Relaxed point defects in Ba2TiO4 (Fmm2)

Each is one defect in a periodic cell, named by the atoms that it adds and removes. Nearby atoms may have rearranged, and its site needn't be the most stable one. Unless it was free, the lattice is the bulk crystal's, which may come from another functional.

One O vacancy (Ba18O35Ti9, charge +2), relaxed in r2SCAN:
62
Lattice="6.6539 8.525 0 6.6539 -8.525 0 6.6539 0 -8.5412" pbc="T T T"
Ba 11.369 -5.678 -8.532
Ti 13.318 -2.843 -8.48
Ti 6.639 0.012 -8.5
Ba 11.375 0.006 -8.485
Ti 13.32 2.868 -8.475
Ba 11.371 5.683 -8.529
Ba 15.213 0.003 -8.449
O 13.298 -7.127 -7.159
O 13.304 -1.445 -7.151
O 13.304 1.427 -7.154
O 13.299 7.115 -7.165
O 13.306 -4.26 -7.142
O 13.309 4.246 -7.143
Ba 4.709 0.001 -5.756
Ba 8.578 0.004 -5.813
O 11.374 -5.739 -5.68
O 8.621 -2.822 -5.718
Ba 11.376 -2.84 -5.688
Ba 15.248 -2.83 -5.682
O 11.318 -0.001 -5.698
O 15.269 0.002 -5.743
O 8.624 2.825 -5.723
Ba 15.247 2.839 -5.679
Ti 6.667 2.868 -5.659
Ba 11.375 2.85 -5.692
O 11.367 5.727 -5.69
Ti 6.667 -2.838 -5.648
Ti 13.299 0.014 -5.639
O 13.306 -4.294 -4.301
O 6.734 -1.38 -4.257
O 13.302 -1.411 -4.306
O 13.302 1.395 -4.297
O 13.304 4.275 -4.307
O 6.773 1.351 -4.249
O 8.617 -5.669 -2.882
O 11.317 -2.813 -2.887
O 4.585 0 -2.862
O 11.318 2.814 -2.885
O 8.616 5.668 -2.882
Ti 6.642 -5.681 -2.793
Ba 4.713 -2.898 -2.842
Ba 8.573 -2.949 -2.839
Ti 6.379 0.01 -2.843
Ba 11.452 0.003 -2.844
Ba 15.205 0.002 -2.841
Ba 4.716 2.904 -2.838
Ba 8.568 2.948 -2.839
Ti 6.643 5.702 -2.792
O 6.644 -4.299 -1.453
O 6.774 -1.358 -1.54
O 13.299 -1.431 -1.465
O 6.743 1.347 -1.527
O 13.299 1.415 -1.473
O 6.646 4.281 -1.463
O 4.719 -2.804 -0.079
O 11.313 0.002 -0.065
O 4.715 2.808 -0.072
Ba 8.596 -5.688 0
O 8.62 -2.842 -0.047
O 1.965 0.002 -0.019
O 8.62 2.836 -0.048
Ba 8.593 5.698 -0.001

One Ba vacancy (Ba17O36Ti9, charge -2), relaxed in r2SCAN:
62
Lattice="6.6539 8.525 0 6.6539 -8.525 0 6.6539 0 -8.5412" pbc="T T T"
Ti 13.252 -2.79 -8.482
Ti 6.657 0.015 -8.501
Ba 15.16 0 -8.536
Ti 13.253 2.804 -8.489
O 13.292 -7.12 -7.156
O 13.337 -4.265 -7.171
O 13.332 4.248 -7.158
O 13.288 7.101 -7.158
O 13.302 -1.47 -7.119
O 13.314 1.458 -7.119
O 11.329 -5.663 -5.734
Ti 6.657 -2.832 -5.661
O 8.651 -2.837 -5.747
Ba 11.373 -2.809 -5.722
Ba 15.239 -2.832 -5.706
Ba 4.729 0 -5.718
Ba 8.614 0.004 -5.724
Ti 13.253 0.012 -5.684
O 15.3 -0.004 -5.738
O 8.652 2.839 -5.745
Ba 11.378 2.819 -5.726
Ba 15.236 2.834 -5.708
O 11.327 5.663 -5.73
O 11.351 -0.003 -5.582
Ti 6.652 2.852 -5.647
O 13.318 -4.276 -4.318
O 6.67 -1.469 -4.331
O 13.338 -1.422 -4.3
O 6.675 1.45 -4.345
O 13.332 1.4 -4.3
O 13.321 4.256 -4.325
O 4.712 0.003 -3.025
O 8.654 -5.699 -2.883
O 11.328 -2.852 -2.906
O 8.624 0.003 -2.896
O 11.327 2.846 -2.909
O 8.656 5.692 -2.885
Ti 6.659 -5.675 -2.815
Ba 4.725 -2.82 -2.825
Ba 8.582 -2.834 -2.842
Ba 11.373 0.004 -2.826
Ba 15.277 -0.001 -2.822
Ba 4.726 2.818 -2.819
Ba 8.58 2.836 -2.836
Ti 6.654 5.697 -2.811
Ti 6.596 0.002 -2.73
O 6.674 -4.308 -1.49
O 6.663 -1.453 -1.504
O 13.292 -1.446 -1.469
O 6.652 1.426 -1.48
O 13.291 1.426 -1.477
O 6.679 4.287 -1.491
Ba 4.724 -5.703 -0.008
Ba 8.621 -5.708 0
O 4.705 -2.988 -0.047
O 8.635 -2.841 -0.047
O 1.868 -0.001 -0.048
O 11.28 -0.001 -0.041
O 8.637 2.841 -0.045
O 4.704 2.984 -0.047
Ba 4.724 5.707 -0.004
Ba 8.62 5.714 -0.008

One Ti vacancy (Ba18O36Ti8, charge -4), loosely relaxed in r2SCAN:
62
Lattice="6.6539 8.525 0 6.6539 -8.525 0 6.6539 0 -8.5412" pbc="T T T"
Ti 13.306 -2.903 -8.503
Ba 11.52 -0.001 -8.54
Ba 15.088 -0.001 -8.539
Ti 13.306 2.908 -8.501
O 13.306 -4.249 -7.153
O 13.306 4.245 -7.151
O 13.305 -1.487 -7.125
O 13.305 1.474 -7.13
O 13.308 -6.972 -7.009
O 13.307 6.967 -7.006
Ba 4.759 -0.002 -5.88
Ba 8.546 -0.002 -5.88
O 11.286 -5.647 -5.686
O 8.675 -2.88 -5.683
Ti 6.653 -2.805 -5.684
Ba 11.379 -2.846 -5.7
Ba 15.233 -2.846 -5.7
O 11.34 0.001 -5.704
O 15.272 0.001 -5.704
Ti 6.653 2.797 -5.688
Ba 11.373 2.843 -5.699
Ba 15.24 2.843 -5.698
O 8.675 2.877 -5.685
O 11.284 5.644 -5.683
Ti 13.306 0.003 -5.594
O 13.306 -4.252 -4.301
O 6.652 -1.438 -4.289
O 13.306 -1.417 -4.319
O 6.652 1.435 -4.291
O 13.307 1.404 -4.307
O 13.307 4.249 -4.308
O 8.672 -5.655 -2.902
O 11.285 -2.872 -2.902
O 4.675 -0.002 -2.93
Ti 6.652 -0.002 -2.87
O 8.628 -0.002 -2.928
Ba 4.721 2.83 -2.852
Ba 8.583 2.83 -2.851
O 11.287 2.871 -2.904
O 8.672 5.653 -2.9
Ti 6.653 -5.657 -2.825
Ba 4.72 -2.836 -2.849
Ba 8.583 -2.835 -2.849
Ti 6.652 5.652 -2.828
Ba 11.414 -0.001 -2.668
Ba 15.199 -0.001 -2.668
O 13.307 -1.554 -1.582
O 13.308 1.547 -1.578
O 6.652 -4.258 -1.457
O 6.651 -1.427 -1.503
O 6.651 1.418 -1.5
O 6.651 4.243 -1.466
Ba 4.76 -5.865 -0.007
Ba 8.545 -5.864 -0.007
O 4.68 -2.875 -0.039
O 8.624 -2.875 -0.039
O 2.446 0.002 -0.02
O 10.871 0.003 -0.016
O 4.682 2.876 -0.037
O 8.621 2.876 -0.037
Ba 4.761 5.869 -0.006
Ba 8.544 5.868 -0.007

One Ti vacancy (Ba18O36Ti8, charge -3, atomic moments summing to 0.9 μB), loosely relaxed in r2SCAN:
62
Lattice="6.6539 8.525 0 6.6539 -8.525 0 6.6539 0 -8.5412" pbc="T T T"
Ti 13.307 -2.894 -8.509
Ti 13.307 2.891 -8.506
O 13.306 -4.236 -7.153
O 13.306 4.236 -7.152
O 13.307 -1.465 -7.139
O 13.307 1.452 -7.145
O 13.305 -6.975 -7.014
O 13.306 6.972 -7.014
Ba 4.768 -0.006 -5.832
Ba 8.536 -0.005 -5.835
O 11.291 -5.652 -5.689
O 8.668 -2.874 -5.689
Ti 6.652 -2.812 -5.682
Ba 11.378 -2.847 -5.7
Ba 15.235 -2.847 -5.702
O 11.335 0.003 -5.715
O 15.279 0.003 -5.717
Ti 6.652 2.798 -5.685
Ba 11.374 2.844 -5.7
Ba 15.239 2.845 -5.698
O 8.668 2.874 -5.688
O 11.291 5.65 -5.687
Ti 13.307 0.001 -5.616
O 13.306 -4.251 -4.298
O 6.652 -1.434 -4.28
O 13.306 -1.413 -4.327
O 6.652 1.434 -4.281
O 13.306 1.404 -4.316
O 13.306 4.251 -4.304
O 8.665 -5.66 -2.896
O 11.293 -2.863 -2.893
Ba 4.718 -2.838 -2.852
Ba 8.586 -2.838 -2.854
O 4.675 -0.001 -2.91
Ti 6.653 -0.006 -2.861
O 8.632 -0.001 -2.91
Ba 4.72 2.832 -2.854
Ba 8.584 2.832 -2.853
O 11.293 2.865 -2.897
O 8.665 5.662 -2.894
Ti 6.652 -5.661 -2.828
Ti 6.652 5.652 -2.831
Ba 11.424 -0.003 -2.722
Ba 15.189 -0.004 -2.72
O 13.305 -1.543 -1.573
O 13.306 1.54 -1.574
O 6.652 -4.251 -1.452
O 6.653 -1.418 -1.485
O 6.653 1.412 -1.484
O 6.652 4.24 -1.461
Ba 4.771 -5.816 -0.008
Ba 8.533 -5.819 -0.007
O 4.677 -2.86 -0.036
O 8.629 -2.86 -0.038
O 2.423 0.002 -0.014
Ba 4.851 -0.004 -0.005
Ba 8.455 -0.004 -0.005
O 10.88 0.002 -0.01
O 4.679 2.862 -0.033
O 8.627 2.861 -0.033
Ba 4.768 5.817 -0.005
Ba 8.536 5.819 -0.009

One interstitial O atom (Ba18O37Ti9, charge -2), relaxed in r2SCAN:
64
Lattice="6.6539 8.525 0 6.6539 -8.525 0 6.6539 0 -8.5412" pbc="T T T"
Ti 13.326 -2.831 -8.483
Ti 6.655 0.013 -8.484
Ba 15.24 0.03 -8.533
Ti 13.286 2.861 -8.491
O 15.169 -2.641 -8.384
O 11.447 2.641 -8.38
O 13.294 -4.256 -7.156
O 13.287 -7.142 -7.14
O 6.68 -1.397 -7.145
O 13.21 -1.413 -7.12
O 13.406 1.391 -7.123
O 13.319 4.241 -7.147
O 11.332 -5.683 -5.742
O 8.632 -2.842 -5.738
Ba 11.376 -2.839 -5.719
Ba 15.239 -2.83 -5.675
Ba 4.721 0.004 -5.693
Ba 8.586 0.002 -5.693
O 11.295 0.002 -5.723
Ti 13.298 0.014 -5.675
O 15.324 -0.004 -5.722
O 8.631 2.848 -5.724
Ba 11.376 2.846 -5.676
Ba 15.236 2.838 -5.72
O 11.33 5.684 -5.727
Ti 6.654 -2.821 -5.641
Ti 6.655 2.845 -5.637
O 6.633 -1.426 -4.327
O 13.397 -1.397 -4.331
O 6.679 1.411 -4.336
O 13.225 1.378 -4.327
O 6.662 4.232 -4.309
O 13.293 4.278 -4.318
O 8.509 -5.861 -3.066
O 11.45 -2.663 -3.066
O 4.677 -0.008 -2.889
O 8.63 0.013 -2.886
Ba 11.377 0.024 -2.85
Ba 15.235 -0.017 -2.858
O 11.296 2.852 -2.88
O 8.666 5.669 -2.876
Ti 6.673 -5.69 -2.813
Ba 4.739 -2.851 -2.835
Ba 8.64 -2.856 -2.826
Ti 13.288 -2.805 -2.817
Ti 6.654 0.011 -2.797
Ba 4.665 2.863 -2.83
Ba 8.569 2.861 -2.831
O 6.695 -4.281 -1.455
O 6.643 -1.408 -1.476
O 6.66 1.394 -1.467
O 13.29 1.421 -1.46
O 6.617 4.262 -1.454
O 6.666 7.088 -1.456
O 9.982 -4.264 -1.427
Ba 4.741 -5.669 -0.011
Ba 8.64 -5.667 -0.012
O 4.635 -2.842 -0.046
O 1.978 -0.003 -0.041
Ba 4.721 -0.022 0
O 11.331 0.007 -0.038
O 8.671 2.842 -0.043
Ba 4.665 5.677 -0.013
Ba 8.568 5.677 -0.011

One interstitial O atom (Ba18O37Ti9, charge -1, atomic moments summing to 0.9 μB), relaxed in r2SCAN:
64
Lattice="6.6539 8.525 0 6.6539 -8.525 0 6.6539 0 -8.5412" pbc="T T T"
Ba 15.246 -5.732 -8.478
Ti 13.285 -2.855 -8.503
O 15.265 -2.738 -8.488
Ti 6.66 0.013 -8.481
Ba 11.386 -0.017 -8.532
Ti 13.295 2.861 -8.494
Ba 11.392 5.736 -8.492
O 11.427 2.658 -8.444
O 13.294 -4.264 -7.17
O 13.291 -1.459 -7.171
O 13.277 -7.15 -7.131
O 6.689 -1.397 -7.145
O 13.388 1.389 -7.134
O 13.321 4.238 -7.148
O 11.325 -5.674 -5.726
O 8.633 -2.834 -5.742
Ba 11.384 -2.829 -5.711
Ba 15.241 -2.848 -5.696
Ba 4.709 0.011 -5.682
Ba 8.585 0.009 -5.682
O 11.328 -0.028 -5.749
Ti 13.324 0.024 -5.667
O 15.315 -0.015 -5.735
O 8.62 2.832 -5.712
Ba 11.384 2.841 -5.683
Ba 15.241 2.842 -5.718
O 11.334 5.682 -5.73
Ti 6.657 -2.82 -5.642
Ti 6.632 2.847 -5.612
O 6.621 -1.419 -4.335
O 13.384 -1.411 -4.333
O 6.638 1.431 -4.31
O 13.255 1.374 -4.33
O 6.655 4.232 -4.303
O 13.303 4.281 -4.32
O 8.551 -5.832 -3.04
O 11.428 -2.72 -3.049
Ba 4.726 -2.852 -2.861
Ba 8.589 -2.783 -2.894
O 4.668 0.017 -2.882
O 8.62 0.02 -2.9
Ba 11.382 0.018 -2.854
Ba 15.243 -0.015 -2.855
O 11.323 2.843 -2.889
O 8.656 5.663 -2.881
Ti 6.687 -5.681 -2.804
Ti 13.295 -2.802 -2.819
Ti 6.631 0.032 -2.793
Ba 4.649 2.912 -2.776
Ba 8.579 2.856 -2.835
O 6.691 -4.286 -1.463
O 6.639 -1.412 -1.487
O 13.321 -1.437 -1.461
O 6.657 1.401 -1.468
O 13.303 1.424 -1.458
O 6.618 4.266 -1.449
O 9.842 -4.126 -1.286
O 4.679 -2.862 -0.062
Ba 4.725 -5.697 -0.012
O 1.98 -0.009 -0.035
Ba 8.587 0.007 -0.01
O 11.338 0.001 -0.04
O 8.66 2.836 -0.048
Ba 8.581 5.678 -0.012

One interstitial Ba atom (Ba19O36Ti9, charge +2), loosely relaxed in r2SCAN:
64
Lattice="6.6539 8.525 0 6.6539 -8.525 0 6.6539 0 -8.5412" pbc="T T T"
Ti 13.307 -8.507 -8.538
Ti 13.366 -2.83 -8.503
O 15.371 -2.75 -8.477
Ba 11.385 -0.028 -8.524
Ba 15.228 0.044 -8.528
O 11.238 2.737 -8.455
Ti 13.242 2.868 -8.504
Ba 8.469 2.528 -8.211
Ba 11.482 6.018 -8.203
O 13.354 -4.287 -7.155
O 13.31 -1.462 -7.175
O 13.309 1.444 -7.174
O 13.259 4.27 -7.15
O 6.702 -1.369 -7.108
O 6.612 1.36 -7.119
O 11.347 -5.698 -5.773
O 8.618 -2.83 -5.765
Ti 13.315 -5.633 -5.668
Ti 6.65 -2.861 -5.66
Ba 11.392 -2.82 -5.73
Ba 15.222 -2.82 -5.653
Ba 4.718 0.004 -5.705
Ba 8.592 0.01 -5.706
O 11.342 0 -5.738
O 15.278 -0.003 -5.742
O 8.623 2.838 -5.662
Ba 15.228 2.836 -5.737
O 11.34 5.688 -5.66
Ti 13.31 0.019 -5.63
Ba 11.387 2.829 -5.647
O 6.613 -1.404 -4.353
O 6.696 1.377 -4.361
O 13.262 -4.303 -4.301
O 6.704 -4.237 -4.299
O 13.309 -1.417 -4.305
O 13.314 1.4 -4.305
Ba 8.473 -2.503 -3.173
Ba 4.835 2.489 -3.202
O 8.719 -5.789 -2.984
O 11.244 -2.722 -2.993
O 4.692 -0.063 -2.896
Ba 15.227 -0.039 -2.855
O 8.619 0.057 -2.894
Ba 11.388 0.051 -2.855
Ti 6.727 -5.646 -2.78
Ba 4.722 -2.85 -2.828
Ti 13.236 -2.847 -2.778
Ti 6.657 0.01 -2.781
Ba 8.586 2.856 -2.836
O 11.432 2.895 -2.817
O 8.525 5.621 -2.812
O 6.919 -4.289 -1.459
Ba 10.006 -4.263 -1.457
O 6.699 -1.424 -1.484
O 6.608 1.402 -1.48
O 6.348 4.262 -1.47
O 6.707 -7.099 -1.434
O 13.257 -1.444 -1.43
O 4.767 -2.901 -0.084
O 8.529 2.91 -0.097
Ba 4.718 -5.662 -0.009
O 1.964 -0.049 -0.027
O 11.343 0.051 -0.025
Ba 8.593 5.68 -0.005

One interstitial Ti atom (Ba18O36Ti10, charge +4), relaxed in r2SCAN:
64
Lattice="6.6539 8.525 0 6.6539 -8.525 0 6.6539 0 -8.5412" pbc="T T T"
Ba 11.331 -5.729 -8.491
Ti 13.12 -2.853 -8.54
O 11.3 -2.815 -8.535
Ti 6.648 0.011 -8.504
O 15.32 2.814 -8.529
Ba 15.285 5.741 -8.488
Ba 15.032 -5.872 -8.359
Ba 11.585 5.87 -8.362
O 13.309 -4.245 -7.179
O 13.37 -1.497 -7.211
O 13.237 1.477 -7.205
O 13.321 4.231 -7.176
O 13.251 -7.157 -7.115
O 6.704 -1.382 -7.113
Ba 15.236 -2.849 -5.755
Ba 11.379 2.856 -5.761
O 11.363 -5.662 -5.729
O 8.601 -2.858 -5.732
Ti 6.643 -2.825 -5.669
Ba 11.375 -2.844 -5.652
Ba 4.703 0.01 -5.688
Ba 8.605 0.003 -5.691
O 11.376 -0.007 -5.737
O 15.232 -0.004 -5.736
Ti 6.659 2.859 -5.663
O 8.607 2.857 -5.71
O 11.359 5.661 -5.71
Ti 13.311 0.027 -5.631
Ba 15.24 2.868 -5.644
O 13.324 -4.247 -4.283
O 13.243 -1.456 -4.262
O 6.595 -1.409 -4.338
O 6.707 1.397 -4.341
O 13.355 1.433 -4.273
O 13.309 4.229 -4.284
Ba 8.377 -2.645 -3.057
Ba 4.936 2.658 -3.042
Ba 4.675 -2.783 -2.902
O 4.708 -0.009 -2.862
O 8.603 0.011 -2.867
Ba 8.633 2.788 -2.905
O 11.296 2.811 -2.899
O 8.663 5.713 -2.892
Ba 11.375 -0.055 -2.832
Ti 6.653 0.01 -2.797
Ba 15.241 0.062 -2.821
Ti 13.107 2.887 -2.8
Ti 6.85 5.668 -2.804
O 8.958 -5.352 -2.537
O 11 -3.17 -2.534
O 6.519 -4.273 -1.462
O 13.309 1.449 -1.492
O 6.761 4.252 -1.467
O 6.666 7.06 -1.478
Ti 9.974 -4.26 -1.438
O 6.656 -1.436 -1.443
O 6.671 1.421 -1.431
O 8.942 -3.17 -0.353
O 4.347 3.173 -0.351
O 11.362 0.008 -0.051
Ba 8.583 -0.054 -0.009
O 1.947 -0.012 -0.045
Ba 4.725 0.054 -0.002
Ti 6.851 2.874 -0.002

O in place of one Ba atom (Ba17O37Ti9, charge -2), loosely relaxed in r2SCAN:
63
Lattice="6.6539 8.525 0 6.6539 -8.525 0 6.6539 0 -8.5412" pbc="T T T"
Ti 13.299 -2.801 -8.514
Ti 6.676 0.016 -8.509
Ba 15.17 0.03 -8.528
Ti 13.259 2.812 -8.486
Ba 11.381 5.719 -8.539
O 11.41 -2 -8.262
O 13.239 -4.17 -7.2
O 13.295 7.125 -7.154
O 13.296 -7.094 -7.144
O 13.332 1.492 -7.101
O 13.33 4.276 -7.15
O 13.467 -1.387 -7.024
O 8.639 2.902 -5.783
O 11.345 -5.65 -5.716
Ti 6.675 -2.814 -5.668
O 8.659 -2.808 -5.739
Ba 11.384 -2.803 -5.689
Ba 15.249 -2.815 -5.682
Ba 4.741 0.011 -5.713
Ba 8.649 0.019 -5.738
Ti 13.291 -0.009 -5.717
O 15.354 0.082 -5.657
Ba 11.396 2.827 -5.719
Ba 15.248 2.857 -5.698
O 11.332 5.689 -5.732
O 11.389 0.034 -5.563
Ti 6.652 2.844 -5.63
O 13.326 -4.255 -4.31
O 6.675 -4.229 -4.318
O 6.693 -1.432 -4.344
O 13.354 -1.389 -4.261
O 6.704 1.481 -4.344
O 13.346 1.467 -4.253
O 4.741 0.035 -3.034
O 8.678 -5.659 -2.862
Ba 4.735 -2.789 -2.892
Ba 8.595 -2.819 -2.863
O 11.337 -2.825 -2.885
O 8.649 0.04 -2.896
O 11.337 2.884 -2.885
O 8.659 5.715 -2.883
Ti 6.67 -5.672 -2.834
Ba 11.399 0.019 -2.84
Ba 15.295 0.027 -2.819
Ba 4.737 2.83 -2.802
Ba 8.595 2.87 -2.82
Ti 6.668 5.717 -2.814
Ti 6.621 0.013 -2.731
O 6.713 -4.259 -1.473
O 6.699 -1.443 -1.537
O 6.665 1.443 -1.471
O 13.297 1.45 -1.46
O 6.679 4.312 -1.482
O 13.302 -1.424 -1.445
O 4.476 -3.32 -0.28
Ba 4.714 -5.807 -0.009
Ba 8.615 -5.695 -0.006
O 8.583 -2.787 -0.016
O 1.871 0.042 -0.03
O 11.278 -0.009 -0.032
O 8.626 2.842 -0.043
O 4.703 3.005 -0.037
Ba 8.58 5.734 -0.003

O in place of one Ba atom (Ba17O37Ti9, charge -4), loosely relaxed in r2SCAN:
63
Lattice="6.6539 8.525 0 6.6539 -8.525 0 6.6539 0 -8.5412" pbc="T T T"
Ti 12.051 -1.627 -8.471
O 10.633 -0.76 -7.966
O 13.274 -7.116 -7.094
O 6.745 -1.39 -7.145
O 13.367 1.435 -7.121
O 13.434 4.279 -7.094
O 13.299 -4.39 -6.97
O 13.21 -1.433 -7.025
Ba 15.229 -2.864 -5.895
Ba 8.784 -0.03 -5.945
Ba 4.755 -0.052 -5.759
O 15.353 -0.064 -5.757
Ti 6.69 2.793 -5.76
Ba 11.433 2.786 -5.774
Ti 6.758 -2.949 -5.712
O 8.727 -2.835 -5.685
O 8.719 2.782 -5.719
Ba 15.299 2.776 -5.72
O 11.4 5.678 -5.716
O 11.328 -5.722 -5.592
Ba 11.41 -2.92 -5.585
Ti 13.298 -0.023 -5.596
O 11.417 0.046 -5.395
O 13.372 4.245 -4.356
O 6.724 -1.442 -4.271
O 13.408 -1.435 -4.274
O 6.753 1.393 -4.258
O 13.453 1.395 -4.326
O 6.736 4.24 -4.232
O 4.695 0.033 -3.1
Ba 4.774 -2.927 -2.958
Ti 6.64 -0.014 -2.983
O 11.318 2.808 -3.013
O 8.718 -5.737 -2.87
O 11.383 -2.861 -2.896
Ba 8.644 2.777 -2.871
Ti 6.759 5.579 -2.864
O 8.727 5.688 -2.878
O 8.654 -0.069 -2.792
Ba 11.379 -0.059 -2.798
Ba 15.338 -0.016 -2.801
Ba 4.759 2.782 -2.806
Ti 13.331 2.787 -2.832
Ba 8.55 -2.847 -2.68
O 6.679 -4.398 -1.622
O 6.426 -1.283 -1.461
O 13.205 1.413 -1.52
O 6.706 1.47 -1.47
O 6.771 4.292 -1.477
O 6.708 7.112 -1.446
O 4.517 -3.196 -0.194
O 1.769 0.29 -0.131
Ba 4.787 -5.707 -0.012
Ba 8.569 -5.516 -0.032
O 9.093 -2.815 -0.039
Ba 8.538 -0.155 -0.007
O 11.281 0.026 -0.017
Ti 6.676 2.65 -0.028
O 8.701 2.829 -0.025
O 4.794 3.003 -0.015
Ba 4.905 5.663 -0.009
Ba 8.646 5.718 -0.014
Ti 6.654 8.484 -0.031

O in place of one Ti atom (Ba18O37Ti8, charge -2), loosely relaxed in r2SCAN:
63
Lattice="6.6539 8.525 0 6.6539 -8.525 0 6.6539 0 -8.5412" pbc="T T T"
Ba 15.166 -5.749 -8.502
Ti 13.275 -2.906 -8.526
Ba 11.443 -0.029 -8.525
Ba 15.11 -0.008 -8.54
Ti 13.255 2.86 -8.523
O 7.458 -0.526 -8.308
O 8.902 -0.188 -8.193
O 13.289 -4.227 -7.156
O 13.265 -1.445 -7.151
O 13.309 4.284 -7.172
O 6.878 -1.243 -7.147
O 13.269 1.465 -7.149
O 6.69 1.583 -6.978
Ba 4.761 0.025 -5.876
O 11.408 5.786 -5.839
O 11.285 -5.647 -5.694
O 8.645 -2.865 -5.721
Ba 11.353 -2.852 -5.72
Ba 15.24 -2.838 -5.724
O 11.319 0.032 -5.717
O 15.264 0.012 -5.675
Ti 6.622 2.817 -5.671
Ba 15.247 2.794 -5.72
O 8.688 2.898 -5.655
Ba 11.363 2.853 -5.709
Ti 6.716 -2.893 -5.628
Ti 13.274 -0.02 -5.632
Ba 8.604 0.079 -5.551
O 13.286 -1.425 -4.372
O 13.294 4.305 -4.361
O 13.304 -4.244 -4.327
O 6.658 -1.429 -4.325
O 13.295 1.412 -4.312
O 6.619 1.444 -4.237
O 8.641 -5.636 -2.939
Ba 4.714 -2.853 -2.868
O 11.255 -2.913 -2.948
Ti 13.258 -2.919 -2.867
O 4.623 -0.027 -2.878
O 8.588 0.001 -2.853
Ba 4.674 2.831 -2.865
O 11.319 2.862 -2.906
O 8.676 5.64 -2.91
Ti 6.66 -5.724 -2.816
Ba 8.582 -2.836 -2.811
Ba 15.156 -0.065 -2.812
Ti 6.596 0.003 -2.83
Ba 8.574 2.832 -2.842
Ba 11.401 -0.01 -2.673
O 13.237 -1.576 -1.697
O 6.721 -7.006 -1.564
O 6.642 -4.265 -1.462
O 6.602 -1.426 -1.488
O 6.585 1.397 -1.45
O 6.617 4.211 -1.482
O 4.651 -2.867 -0.064
Ba 8.592 5.596 -0.075
Ba 4.775 -5.906 -0.004
O 8.607 -2.885 -0.044
O 10.901 -0.016 -0.007
O 4.633 2.841 -0.024
O 8.594 2.851 -0.042
Ba 4.756 5.865 -0.032

O in place of one Ti atom (Ba18O37Ti8, charge -4), loosely relaxed in r2SCAN:
63
Lattice="6.6539 8.525 0 6.6539 -8.525 0 6.6539 0 -8.5412" pbc="T T T"
Ti 13.3 -2.93 -8.512
O 9.407 0.079 -8.521
Ti 13.303 2.927 -8.531
O 13.279 -4.248 -7.148
O 13.338 -1.492 -7.111
O 13.336 1.462 -7.101
O 13.288 4.244 -7.143
O 13.201 -6.947 -6.987
O 13.182 6.939 -6.977
Ba 4.713 -0.004 -5.861
Ba 8.481 -0.002 -5.894
Ti 13.256 -5.72 -5.673
O 8.639 -2.851 -5.706
Ba 15.213 -2.86 -5.69
Ba 11.348 -2.832 -5.72
O 11.341 -0.011 -5.711
O 15.271 -0.008 -5.656
Ba 11.34 2.826 -5.72
O 8.638 2.852 -5.707
Ba 15.219 2.85 -5.691
Ti 13.262 5.694 -5.689
O 11.242 -5.62 -5.65
Ti 13.302 0.011 -5.604
O 11.237 5.61 -5.643
O 13.292 -4.255 -4.295
O 6.626 -1.432 -4.282
O 13.283 -1.427 -4.31
O 6.625 1.433 -4.282
O 13.283 1.405 -4.304
O 13.289 4.249 -4.303
O 8.622 0 -2.966
O 8.634 -5.676 -2.871
Ba 8.561 -2.854 -2.865
O 11.237 -2.915 -2.936
Ti 13.254 -2.859 -2.856
O 4.676 -0.003 -2.898
Ti 6.65 -0.017 -2.898
Ba 8.563 2.845 -2.868
O 11.239 2.905 -2.933
O 8.638 5.68 -2.867
Ba 4.69 -2.826 -2.841
Ba 4.688 2.812 -2.836
Ti 13.258 2.866 -2.844
Ba 11.364 0.005 -2.7
Ba 15.134 0.002 -2.658
O 13.178 -1.581 -1.606
O 13.188 1.571 -1.602
O 6.62 -4.255 -1.452
O 6.685 -1.435 -1.513
O 6.682 1.439 -1.495
O 6.631 4.237 -1.452
Ba 4.714 -5.854 -0.007
Ba 8.476 -5.867 -0.006
O 8.617 -2.914 -0.041
O 4.679 -2.845 -0.034
O 1.307 -0.038 -0.035
Ba 5.046 -0.005 -0.006
Ba 8.456 -0.003 -0.004
O 10.847 0.002 -0.016
O 4.689 2.856 -0.023
O 8.62 2.9 -0.025
Ba 4.713 5.844 -0.008
Ba 8.485 5.878 -0.013

O in place of one Ti atom (Ba18O37Ti8, charge -1, atomic moments summing to 0.9 μB), loosely relaxed in r2SCAN:
63
Lattice="6.6539 8.525 0 6.6539 -8.525 0 6.6539 0 -8.5412" pbc="T T T"
Ba 11.442 -5.913 -8.539
Ba 15.18 -5.689 -8.515
Ti 13.268 -2.904 -8.528
Ba 11.431 -0.033 -8.525
O 17.561 -0.039 -8.525
Ti 13.247 2.837 -8.534
O 8.729 -0.198 -8.367
O 7.319 -0.345 -8.321
O 6.934 -1.204 -7.33
O 13.309 4.3 -7.169
O 13.29 -4.22 -7.141
O 13.253 -1.434 -7.137
O 13.253 1.463 -7.142
O 6.702 1.572 -6.958
Ba 4.75 0.009 -5.859
O 11.426 5.792 -5.853
O 8.615 -2.824 -5.771
O 11.29 -5.653 -5.681
Ba 11.35 -2.858 -5.701
Ba 15.236 -2.829 -5.733
O 11.295 0.027 -5.727
O 15.25 0.017 -5.682
Ti 6.638 2.825 -5.661
Ba 11.36 2.833 -5.701
Ba 15.243 2.782 -5.722
O 8.679 2.901 -5.652
Ti 6.699 -2.947 -5.592
Ti 13.265 -0.023 -5.641
Ba 8.617 0.063 -5.544
O 6.657 -1.426 -4.354
O 13.314 -4.239 -4.304
O 13.288 -1.415 -4.337
O 13.295 1.416 -4.308
O 13.303 4.293 -4.33
O 6.631 1.445 -4.225
O 8.642 -5.624 -2.94
Ba 4.709 -2.853 -2.851
O 11.293 -2.874 -2.896
O 4.627 -0.025 -2.872
O 8.593 -0.01 -2.874
Ba 15.189 -0.048 -2.877
Ba 4.681 2.835 -2.868
O 11.332 2.86 -2.898
Ti 6.642 5.616 -2.855
O 8.683 5.629 -2.923
Ti 6.664 -5.735 -2.806
Ba 8.587 -2.828 -2.806
Ti 6.595 0.007 -2.834
Ba 8.585 2.814 -2.845
Ba 11.43 -0.027 -2.639
O 6.742 -7.008 -1.552
O 6.69 6.937 -1.591
O 6.598 -1.426 -1.483
O 6.632 4.193 -1.475
O 6.643 -4.259 -1.445
O 6.58 1.388 -1.434
Ba 8.626 5.501 -0.089
O 8.598 -2.887 -0.043
O 4.643 -2.846 -0.047
Ba 8.455 -0.024 0
O 4.623 2.827 -0.014
O 8.592 2.835 -0.027
Ba 4.737 5.82 -0.041
